Relaxed structures from a DFT study of these cases:
- an O vacancy with added 2 F near the interface of amorphous HfO2 on amorphous In3GaZn2O8
- an O vacancy near the interface of amorphous HfO2 on amorphous In3GaZn2O8

They can include metastable forms and reference structures, such as a clean host or a free molecule. Learned potentials proposed many of the starting structures, and made any amorphous part.

A periodic cell (F2Ga10Hf40In30O159Zn20, charge +1, net moment 1 μB), relaxed in r2SCAN:
261
Lattice="11 0 0 0 11 0 0 0 26.6804" pbc="T T T"
In 1.743 9.183 0.242
O 4.377 5.738 0.291
O 4.512 0.186 0.622
Ga 0.865 4.1 0.744
O 3.573 8.28 0.678
O 10.54 5.419 0.939
O 0.297 7.806 0.993
In 9.784 1.819 1.056
Zn 4.967 2.014 1.155
O 6.837 9.832 1.151
Zn 6.786 7.261 1.297
O 6.986 5.226 1.442
O 8.731 7.412 1.446
In 9.797 9.315 1.83
O 0.647 2.611 1.935
O 0.8 10.182 1.948
O 1.962 5.052 1.984
In 4.841 9.529 2.018
In 1.929 0.938 2.094
In 3.663 6.482 2.067
Zn 7.202 0.343 2.33
In 8.886 5.283 2.29
Ga 0.681 6.461 2.282
O 9.177 0.287 2.429
O 3.569 2.191 2.546
O 6.465 2.238 2.462
Zn 5.971 4.093 2.583
O 5.399 7.582 2.697
O 9.17 3.175 2.751
O 2.08 7.376 3.128
O 3.17 10.409 3.066
Zn 3.006 3.848 3.351
O 4.603 5.03 3.482
O 10.481 5.986 3.617
O 5.806 10.703 3.604
In 1.579 9.224 3.778
Zn 4.285 0.87 3.923
O 10.286 9.068 3.92
Zn 7.773 2.428 3.968
In 10.993 3.403 4.004
O 7.871 5.599 4.204
O 0.676 1.267 4.253
In 9.947 0.101 4.538
In 5.763 6.588 4.648
In 9.231 7.351 4.705
O 1.829 3.968 4.832
O 7.28 8.105 4.826
O 8.024 0.696 4.942
In 6.649 9.932 5.385
O 3.491 1.369 5.542
O 9.765 3.661 5.631
O 3.818 6.938 5.639
O 7.022 3.097 5.653
Ga 8.059 4.656 5.849
O 1.848 9.257 5.814
In 1.53 1.181 6.251
In 2.603 5.292 6.253
O 6.308 5.528 6.355
O 4.747 9.719 6.37
O 10.672 0.041 6.527
O 9.867 7.964 6.568
Ga 3.374 8.463 6.575
Zn 5.483 3.591 6.885
Ga 4.246 0.418 6.957
In 7.622 1.451 6.968
Zn 0.31 9.165 7.013
O 7.495 10.372 7.226
O 5.567 1.58 7.427
O 8.814 5.332 7.425
O 3.824 4.264 7.517
O 0.988 5.563 7.471
In 10.564 3.995 7.671
O 2.703 0.296 7.914
O 0.846 2.282 7.925
Ga 9.126 7.063 7.955
O 9.079 2.339 8.078
Zn 6.347 6.066 8.177
O 2.863 8.081 8.303
In 10.301 0.582 8.572
O 7.516 7.567 8.746
O 6.333 4.084 8.792
O 0.488 9.764 8.876
Zn 1.453 6.727 8.994
In 7.022 9.688 9.113
O 10.4 7.03 9.289
Zn 2.111 1.952 9.373
Zn 5.425 1.327 9.455
In 2.622 9.802 9.539
In 4.31 4.464 9.58
O 4.972 10.393 9.585
O 7.295 1.21 9.703
O 9.048 10.036 9.742
In 8.013 3.366 9.76
O 10.038 4.252 9.796
O 5.268 6.426 9.827
O 3.977 2.445 9.883
O 2.637 5.651 10.237
Ga 10.5 8.802 10.271
O 10.433 1.213 10.521
O 2.306 0.465 10.748
O 1.323 8.018 10.716
Ga 9.794 5.915 10.786
In 7.001 7.067 11.01
In 3.75 7.205 11.093
O 1.649 2.973 11.193
O 7.998 5.263 11.164
O 6.634 9.095 11.173
In 8.534 0.575 11.262
O 9.157 7.667 11.339
In 10.602 3.044 11.596
O 3.535 9.165 11.587
Ga 5.141 10.135 11.567
O 8.492 2.7 11.772
Zn 0.761 0.391 11.86
In 3.555 1.928 11.937
O 4.057 4.085 12.079
In 2.027 4.801 12.115
O 10.8 9.7 12.085
O 5.432 0.901 12.219
O 10.863 5.247 12.181
O 5.381 6.776 12.535
In 1.34 8.353 12.795
Zn 8.053 4.223 12.904
O 8.062 10.7 13.044
In 9.126 8.802 13.111
O 10.808 1.517 13.156
O 2.581 6.601 13.197
Ga 4.981 5.114 13.256
O 2.603 1 13.572
O 5.198 9.862 13.663
O 6.397 4.11 13.791
O 10.707 7.514 13.884
O 1.224 3.937 13.96
Zn 5.864 8.056 13.979
O 7.714 7.697 14.064
Hf 6.359 0.427 14.211
Zn 3.378 10.373 14.336
O 9.197 4.607 14.414
Hf 10.975 5.601 14.385
Zn 9.774 0.728 14.681
Hf 1.177 2.04 14.69
O 2.236 8.777 14.687
O 4.314 5.301 14.995
O 5.2 1.942 15.08
Hf 3.142 6.993 15.348
O 8.075 0.444 15.397
O 0.479 10.953 15.378
Zn 8.285 6.715 15.561
O 10.427 2.436 15.671
O 4.899 7.982 15.668
Hf 5.817 3.906 15.76
O 1.49 5.921 15.842
O 2.464 2.39 16.22
O 5.843 10.764 16.161
O 10 5.965 16.262
O 3.113 10.727 16.291
O 7.481 2.814 16.376
Hf 9.248 3.876 16.428
O 6.951 5.454 16.384
Hf 1.361 9.742 16.655
Hf 4.338 1.215 16.828
O 7.648 7.941 17.047
Hf 5.821 8.943 17.194
Hf 7.794 0.929 17.316
O 4.657 3.424 17.341
O 2.521 7.832 17.3
O 10.811 8.298 17.363
O 0.141 4.128 17.592
Hf 0.649 6.428 17.659
O 9.493 10.692 17.654
Hf 2.023 3.326 17.905
O 8.63 4.66 18.223
O 5.94 1.278 18.296
O 9.239 2.087 18.253
Hf 7.072 6.03 18.348
Hf 9.052 8.817 18.321
O 5.312 7.385 18.418
O 4.511 9.902 18.533
O 7.234 10.039 18.491
O 1.297 10.673 18.467
O 3.362 1.888 18.664
O 2.19 5.19 18.722
O 0.885 2.143 19.107
Hf 10.484 0.569 19.225
Hf 3.6 8.144 19.34
Hf 5.236 2.997 19.413
Hf 10.061 3.689 19.42
O 6.003 4.807 19.364
O 10.673 5.885 19.513
O 8.336 7.207 19.502
O 1.492 7.719 19.739
O 10.031 9.466 19.985
Hf 5.94 10.717 20.026
Hf 2.506 0.654 20.054
O 6.82 2.39 20.486
Hf 1.53 5.789 20.634
O 4.518 1.028 20.714
O 9.818 1.954 20.711
O 8.729 4.505 20.744
O 3.644 6.587 20.651
O 2.751 9.705 20.726
O 5.145 9.061 20.922
O 0.648 0.193 20.983
O 0.498 3.994 21.028
O 4.277 3.676 21.106
Hf 9.276 6.361 21.133
Hf 0.729 9.091 21.19
O 7.484 10.634 21.273
O 2.286 1.912 21.694
Hf 7.488 3.463 21.944
O 0.08 6.997 21.893
Hf 0.307 2.159 22.061
O 7.936 7.561 22.128
Hf 4.414 5.476 22.192
O 6.426 5.165 22.38
O 2.258 5.638 22.525
Hf 4.111 2.137 22.596
Hf 3.977 9.124 22.581
Hf 8.242 9.471 22.589
O 10.254 9.501 22.737
O 2.006 8.552 22.807
O 4.262 0.04 23.122
O 8.856 5.34 23.106
O 6.163 2.298 23.227
O 8.843 2.606 23.288
O 4.725 7.308 23.299
O 3.994 4.01 23.577
O 0.544 0.698 23.715
F 6.474 9.246 23.715
O 0.386 3.279 23.815
Hf 1.325 6.866 23.793
Hf 7.358 6.482 23.896
O 8.505 10.848 24.271
O 3.144 1.808 24.521
Hf 7.452 1.683 24.606
Hf 9.647 4.194 24.634
O 8.549 8.141 24.621
Hf 10.474 10.255 24.677
O 5.727 5.64 24.925
O 10.869 5.961 24.881
O 3.751 9.201 24.869
O 2.762 6.271 25.056
Hf 4.094 0.134 25.216
Hf 1.143 1.97 25.213
O 0.555 8.566 25.184
O 6.114 0.24 25.302
Hf 3.877 4.304 25.543
Hf 4.462 7.327 25.508
O 8.015 3.3 25.58
O 8.416 5.793 25.614
Hf 7.375 9.653 25.851
O 6.301 7.966 26.14
O 10.912 0.619 26.2
O 10.597 3.151 26.243
Hf 9.829 7.222 26.164
O 5.261 3.087 26.31
O 2.183 3.514 26.273
Zn 6.738 4.58 26.316
O 9.366 9.44 26.466
O 2.374 0.268 26.569
F 8.113 0.969 26.651

A periodic cell (F2Ga10Hf40In30O159Zn20, charge +2), relaxed in r2SCAN:
261
Lattice="11 0 0 0 11 0 0 0 26.6804" pbc="T T T"
F 8.015 0.99 0.064
In 1.747 9.139 0.147
O 4.36 5.695 0.301
O 4.328 0.282 0.706
O 3.578 8.275 0.663
Ga 0.902 4.082 0.783
O 10.572 5.426 0.97
O 0.306 7.822 0.973
In 9.806 1.841 1.063
Zn 5.12 1.983 1.119
O 6.857 9.782 1.169
Zn 6.817 7.347 1.335
O 6.995 5.274 1.467
O 8.762 7.438 1.459
In 2.225 0.902 1.702
In 9.86 9.372 1.796
O 0.88 10.243 1.848
O 0.744 2.509 1.898
O 1.974 5.07 2.009
In 4.837 9.604 1.974
In 3.674 6.514 2.075
Zn 7.225 0.344 2.292
In 8.907 5.31 2.298
Ga 0.691 6.488 2.285
O 9.191 0.307 2.445
O 6.563 2.296 2.441
O 3.666 2.261 2.515
Zn 5.954 4.118 2.57
O 5.394 7.642 2.705
O 9.243 3.206 2.773
O 2.083 7.425 3.124
O 3.193 10.46 3.077
Zn 3.016 3.854 3.331
O 4.618 5.069 3.506
O 10.484 6.048 3.625
O 5.819 10.775 3.59
In 1.595 9.308 3.722
Zn 4.264 0.934 3.906
O 10.328 9.123 3.897
Zn 7.805 2.442 3.958
In 0.043 3.376 4.001
O 7.88 5.637 4.225
O 0.614 1.335 4.375
In 9.947 0.126 4.553
In 5.783 6.618 4.627
In 9.251 7.415 4.673
O 1.852 4.02 4.823
O 7.291 8.131 4.878
O 8.03 0.732 4.967
In 6.635 9.976 5.354
O 3.491 1.424 5.55
O 9.81 3.723 5.648
O 3.843 6.979 5.647
O 7.07 3.129 5.678
Ga 8.119 4.687 5.84
O 1.855 9.334 5.79
In 2.635 5.334 6.218
In 1.525 1.171 6.266
O 6.298 5.527 6.365
O 4.749 9.767 6.375
Ga 3.368 8.515 6.542
O 10.642 0.034 6.576
O 9.903 7.963 6.56
Zn 5.525 3.637 6.846
Ga 4.262 0.474 6.934
In 7.654 1.464 6.978
Zn 0.327 9.187 7.005
O 7.459 10.397 7.225
O 5.582 1.645 7.43
O 3.864 4.288 7.49
O 8.803 5.345 7.46
O 1.051 5.557 7.507
In 10.587 4.01 7.674
O 2.738 0.343 7.937
Ga 9.144 7.083 7.942
O 0.854 2.289 7.953
O 9.098 2.358 8.108
Zn 6.377 6.094 8.179
O 2.855 8.106 8.278
In 10.333 0.602 8.597
O 6.342 4.114 8.797
O 7.538 7.589 8.756
O 0.52 9.777 8.894
Zn 1.468 6.751 9.004
In 7.036 9.708 9.111
O 10.418 7.047 9.282
Zn 5.436 1.349 9.445
Zn 2.142 1.951 9.364
In 2.66 9.816 9.521
In 4.328 4.487 9.562
O 4.986 10.417 9.6
O 7.302 1.229 9.706
O 9.065 10.065 9.75
In 8.025 3.403 9.753
O 10.06 4.276 9.801
O 5.286 6.451 9.83
O 3.993 2.47 9.89
O 2.652 5.654 10.241
Ga 10.52 8.828 10.266
O 10.467 1.213 10.563
O 2.325 0.475 10.742
O 1.326 7.989 10.714
Ga 9.817 5.94 10.787
In 7.018 7.093 11.018
In 3.768 7.204 11.114
O 1.659 2.961 11.214
O 8.021 5.292 11.177
O 6.662 9.128 11.185
In 8.537 0.595 11.267
O 9.187 7.698 11.334
In 10.606 3.073 11.594
O 3.539 9.172 11.571
Ga 5.149 10.146 11.573
O 8.5 2.722 11.762
Zn 0.815 0.433 11.901
In 3.585 1.952 11.942
O 4.065 4.094 12.1
In 2.039 4.799 12.127
O 10.859 9.72 12.092
O 5.445 0.916 12.23
O 10.88 5.26 12.183
O 5.402 6.784 12.541
In 1.35 8.337 12.797
Zn 8.047 4.236 12.906
In 9.157 8.814 13.114
O 8.124 10.734 13.076
O 10.776 1.521 13.167
O 2.604 6.601 13.188
Ga 4.993 5.127 13.273
O 2.551 0.969 13.517
O 5.202 9.875 13.653
O 6.4 4.109 13.805
O 10.71 7.506 13.882
O 1.207 3.909 13.96
O 7.729 7.709 14.048
Zn 5.877 8.071 13.985
Hf 6.348 0.446 14.234
Zn 3.377 10.366 14.331
O 9.208 4.574 14.413
Hf 10.975 5.589 14.392
Zn 9.731 0.699 14.648
Hf 1.18 2.006 14.707
O 2.237 8.78 14.674
O 4.317 5.312 15.008
O 5.181 1.949 15.082
O 8.054 0.436 15.426
Hf 3.138 7.006 15.36
O 0.46 10.964 15.37
O 10.377 2.416 15.637
Zn 8.285 6.743 15.563
O 4.899 7.992 15.661
Hf 5.803 3.916 15.778
O 1.481 5.925 15.83
O 2.443 2.389 16.218
O 5.814 10.767 16.152
O 9.979 5.963 16.264
O 3.093 10.745 16.266
O 7.461 2.816 16.39
Hf 9.22 3.887 16.446
O 6.975 5.447 16.381
Hf 1.351 9.744 16.67
Hf 4.331 1.21 16.845
O 7.64 7.949 17.042
Hf 5.809 8.952 17.197
Hf 7.791 0.939 17.343
O 4.627 3.423 17.343
O 2.499 7.85 17.275
O 10.8 8.311 17.349
O 0.14 4.111 17.56
Hf 0.654 6.446 17.66
O 9.489 10.714 17.667
Hf 2.034 3.336 17.913
O 9.25 2.121 18.227
O 8.632 4.683 18.238
O 5.937 1.277 18.302
Hf 7.058 6.072 18.343
Hf 9.049 8.833 18.328
O 5.313 7.393 18.421
O 4.499 9.912 18.519
O 7.224 10.043 18.478
O 1.301 10.689 18.456
O 3.362 1.878 18.665
O 2.176 5.206 18.702
O 0.889 2.156 19.105
Hf 10.495 0.577 19.237
O 6.015 4.798 19.324
Hf 5.235 2.988 19.434
Hf 10.086 3.7 19.437
Hf 3.602 8.164 19.387
O 10.669 5.891 19.488
O 8.333 7.219 19.5
O 1.495 7.733 19.731
O 10.052 9.479 19.963
Hf 5.925 10.699 20.033
Hf 2.514 0.66 20.077
O 6.833 2.415 20.491
Hf 1.528 5.803 20.637
O 3.64 6.57 20.632
O 4.532 1.028 20.722
O 9.826 1.967 20.706
O 8.734 4.503 20.746
O 2.743 9.714 20.732
O 5.114 9.046 20.917
O 0.652 0.198 20.981
O 0.51 4.008 21.012
O 4.282 3.678 21.102
Hf 9.261 6.365 21.15
Hf 0.72 9.099 21.211
O 7.478 10.622 21.25
O 2.295 1.923 21.698
O 0.072 7.005 21.875
Hf 7.501 3.468 21.983
Hf 0.319 2.158 22.077
O 7.921 7.564 22.121
Hf 4.409 5.481 22.198
O 6.422 5.164 22.382
O 2.252 5.648 22.517
Hf 4.12 2.142 22.63
Hf 3.977 9.126 22.634
Hf 8.209 9.478 22.608
O 10.218 9.523 22.716
O 2.008 8.546 22.81
O 4.209 0.051 23.145
O 8.845 5.341 23.104
O 6.163 2.303 23.245
O 8.82 2.611 23.329
O 4.735 7.286 23.305
O 3.993 4.033 23.57
O 0.534 0.707 23.685
F 6.411 9.27 23.679
O 0.386 3.285 23.8
Hf 1.317 6.857 23.811
Hf 7.348 6.489 23.902
O 8.457 10.86 24.281
O 3.202 1.882 24.552
Hf 9.662 4.188 24.649
O 8.509 8.157 24.602
Hf 7.413 1.697 24.683
Hf 10.443 10.287 24.672
O 5.729 5.619 24.937
O 10.851 5.964 24.879
O 3.769 9.175 24.866
O 2.747 6.257 25.062
O 0.494 8.544 25.14
Hf 1.111 1.946 25.23
Hf 4.032 0.143 25.268
O 6.076 0.231 25.351
Hf 3.897 4.237 25.549
Hf 4.458 7.298 25.522
O 8.066 3.298 25.643
O 8.406 5.805 25.612
Hf 7.345 9.657 25.861
O 10.662 0.732 26.106
O 6.297 7.951 26.13
O 2.117 0.179 26.188
Hf 9.822 7.242 26.164
O 5.365 3.077 26.26
O 10.649 3.22 26.252
O 2.228 3.445 26.33
Zn 6.783 4.612 26.341
O 9.354 9.438 26.451

A periodic cell (F2Ga10Hf40In30O159Zn20, charge +2), relaxed in HSE06:
261
Lattice="11 0 0 0 11 0 0 0 26.6804" pbc="T T T"
F 7.862 0.855 0.091
O 4.991 0.325 0.163
In 1.764 9.149 0.216
O 4.384 5.678 0.291
O 3.632 8.31 0.656
Ga 0.98 4.128 0.762
In 9.666 1.983 0.969
O 10.612 5.449 0.972
O 0.33 7.83 0.985
Zn 5.129 2.16 1.096
O 6.89 9.702 1.251
Zn 6.84 7.278 1.357
O 8.786 7.436 1.431
O 7.043 5.253 1.5
In 9.835 9.378 1.838
In 1.935 0.969 1.903
O 0.662 2.619 1.917
O 0.835 10.202 1.909
O 2.014 5.083 2.009
In 4.919 9.468 2.026
In 3.712 6.454 2.071
In 8.962 5.327 2.317
Ga 0.722 6.5 2.296
Zn 7.251 0.309 2.386
O 9.213 0.361 2.397
O 3.631 2.17 2.37
O 6.502 2.266 2.498
O 9.213 3.22 2.735
Zn 6.118 4.15 2.743
O 5.407 7.548 2.733
O 3.234 10.452 2.83
O 2.142 7.45 3.056
Zn 3.075 3.802 3.31
O 4.633 5.018 3.506
O 10.502 6.101 3.622
O 5.809 10.69 3.596
In 1.643 9.296 3.708
Zn 4.277 0.878 3.837
O 10.307 9.115 3.898
Zn 7.864 2.423 3.983
In 0.055 3.325 3.997
O 7.889 5.595 4.196
O 0.701 1.247 4.272
In 9.972 0.113 4.54
In 5.764 6.597 4.691
In 9.25 7.405 4.705
O 1.881 3.967 4.772
O 7.291 8.11 4.814
O 8.045 0.674 4.929
In 6.66 9.927 5.386
O 3.485 1.295 5.48
O 7.075 3.099 5.649
O 9.813 3.656 5.59
O 3.812 6.924 5.64
O 1.873 9.294 5.736
Ga 8.104 4.658 5.831
In 2.613 5.26 6.238
In 1.548 1.132 6.262
O 4.757 9.7 6.333
O 6.346 5.529 6.352
O 10.682 0.034 6.528
Ga 3.366 8.466 6.542
O 9.895 7.96 6.565
Ga 4.266 0.402 6.918
Zn 5.527 3.602 6.893
In 7.63 1.446 6.966
Zn 0.342 9.172 6.992
O 7.48 10.38 7.219
O 5.573 1.579 7.383
O 8.863 5.324 7.394
O 3.859 4.284 7.502
O 1.018 5.519 7.467
In 10.585 3.971 7.658
O 2.738 0.274 7.893
O 0.87 2.262 7.909
Ga 9.161 7.046 7.946
O 9.102 2.322 8.049
Zn 6.369 6.057 8.181
O 2.811 8.108 8.254
In 10.309 0.576 8.572
O 7.544 7.554 8.726
O 6.351 4.089 8.796
O 0.485 9.766 8.87
Zn 1.466 6.712 8.988
In 7.047 9.659 9.101
O 10.418 7.02 9.29
Zn 5.436 1.333 9.423
Zn 2.125 1.953 9.376
In 2.613 9.794 9.535
In 4.313 4.47 9.563
O 5.036 10.401 9.554
O 7.311 1.268 9.697
In 8.033 3.369 9.748
O 9.047 10.048 9.737
O 10.037 4.247 9.778
O 5.27 6.419 9.824
O 3.992 2.46 9.882
O 2.656 5.658 10.252
Ga 10.506 8.803 10.271
O 10.433 1.207 10.515
O 2.312 0.459 10.739
O 1.317 8.031 10.728
Ga 9.8 5.91 10.782
In 7 7.051 10.994
In 3.768 7.189 11.118
In 8.527 0.596 11.243
O 1.651 2.974 11.187
O 8.01 5.271 11.157
O 6.641 9.066 11.156
O 9.163 7.667 11.323
O 3.572 9.155 11.511
Ga 5.162 10.133 11.524
In 10.612 3.039 11.574
O 8.517 2.713 11.759
Zn 0.757 0.391 11.858
In 3.559 1.924 11.926
O 4.038 4.074 12.1
In 2.027 4.792 12.117
O 10.796 9.695 12.097
O 5.423 0.888 12.203
O 10.868 5.234 12.174
O 5.389 6.753 12.534
In 1.297 8.316 12.802
Zn 8.05 4.215 12.898
O 8.047 10.71 13.009
In 9.104 8.807 13.08
O 10.82 1.539 13.157
O 2.585 6.603 13.196
Ga 4.973 5.1 13.262
O 2.608 1.021 13.57
O 5.183 9.865 13.656
O 6.391 4.098 13.783
O 10.675 7.491 13.873
O 1.228 3.953 13.964
Zn 5.854 8.06 13.961
O 7.712 7.757 14.095
Hf 6.353 0.415 14.192
Zn 3.361 10.374 14.332
O 9.173 4.625 14.427
Hf 10.957 5.584 14.385
Zn 9.768 0.775 14.684
Hf 1.181 2.051 14.689
O 2.207 8.774 14.681
O 4.319 5.3 15.003
O 5.202 1.931 15.075
Hf 3.126 6.982 15.338
O 8.068 0.438 15.379
O 0.474 10.988 15.389
Zn 8.271 6.716 15.554
O 10.427 2.477 15.677
Hf 5.828 3.892 15.749
O 4.873 7.982 15.653
O 1.465 5.934 15.852
O 2.446 2.412 16.246
O 5.845 10.768 16.172
O 9.985 5.953 16.28
O 3.097 10.738 16.292
O 7.483 2.793 16.384
Hf 9.224 3.89 16.448
O 6.975 5.422 16.392
Hf 1.342 9.752 16.637
Hf 4.334 1.228 16.821
O 7.62 7.912 17.07
Hf 5.798 8.932 17.182
Hf 7.774 0.905 17.302
O 4.704 3.387 17.338
O 2.508 7.833 17.308
O 10.786 8.292 17.362
O 0.088 4.119 17.642
Hf 0.607 6.42 17.663
O 9.466 10.678 17.664
Hf 1.956 3.307 17.934
O 5.934 1.26 18.315
O 9.2 2.052 18.314
O 8.593 4.64 18.265
Hf 9.027 8.804 18.323
Hf 7.045 6.024 18.354
O 5.277 7.369 18.397
O 4.483 9.876 18.534
O 7.209 10.016 18.48
O 1.27 10.662 18.461
O 3.347 1.903 18.671
O 2.148 5.182 18.727
O 0.849 2.106 19.137
Hf 10.447 0.546 19.249
Hf 3.545 8.116 19.277
Hf 5.232 2.986 19.406
O 5.97 4.809 19.38
Hf 10.005 3.671 19.463
O 8.292 7.203 19.53
O 10.621 5.874 19.552
O 1.431 7.702 19.726
Hf 2.497 0.608 20.013
O 10.016 9.465 19.975
Hf 5.92 10.689 20.009
O 6.767 2.387 20.557
Hf 1.481 5.786 20.63
O 4.504 0.993 20.703
O 3.598 6.613 20.657
O 2.727 9.65 20.696
O 9.803 1.939 20.794
O 8.706 4.483 20.823
O 5.15 9.05 20.932
O 0.655 0.165 20.983
O 0.508 3.974 21.01
O 4.264 3.663 21.102
Hf 9.228 6.368 21.162
Hf 0.685 9.07 21.178
O 7.46 10.631 21.262
O 2.311 1.881 21.641
O 0.035 7.014 21.912
Hf 0.373 2.138 22.026
Hf 7.437 3.45 22.007
Hf 4.39 5.467 22.151
O 7.893 7.602 22.185
O 6.407 5.154 22.402
O 2.237 5.635 22.516
Hf 3.933 9.055 22.519
Hf 4.119 2.118 22.558
Hf 8.123 9.529 22.657
O 1.953 8.532 22.779
O 10.119 9.589 22.766
O 8.862 5.382 23.142
O 4.185 10.973 23.097
O 6.1 2.228 23.335
O 4.741 7.284 23.3
O 3.992 4.014 23.55
O 8.615 2.733 23.558
O 0.568 0.671 23.74
O 0.3 3.238 23.773
Hf 1.336 6.859 23.795
Hf 7.355 6.478 23.9
F 6.392 9.36 23.867
O 3.09 1.82 24.434
O 8.313 10.923 24.402
Hf 9.661 4.223 24.708
O 8.496 8.154 24.692
Hf 10.401 10.313 24.688
O 3.601 9.101 24.829
Hf 7.321 1.831 24.871
O 10.882 5.984 24.894
O 5.757 5.607 24.95
O 2.783 6.209 25.049
Hf 3.803 0.058 25.102
Hf 1.096 1.999 25.219
O 0.505 8.612 25.179
Hf 3.965 4.263 25.506
Hf 4.459 7.295 25.504
O 8.43 5.776 25.626
O 5.823 0.143 25.659
Hf 7.417 9.571 25.937
O 8.255 3.206 25.998
O 10.66 0.793 26.134
O 5.511 3.003 26.092
O 10.766 3.297 26.233
Hf 9.871 7.238 26.199
O 6.276 7.931 26.181
O 2.321 3.433 26.325
O 2.241 0.245 26.437
Zn 6.848 4.647 26.376
O 9.387 9.45 26.494
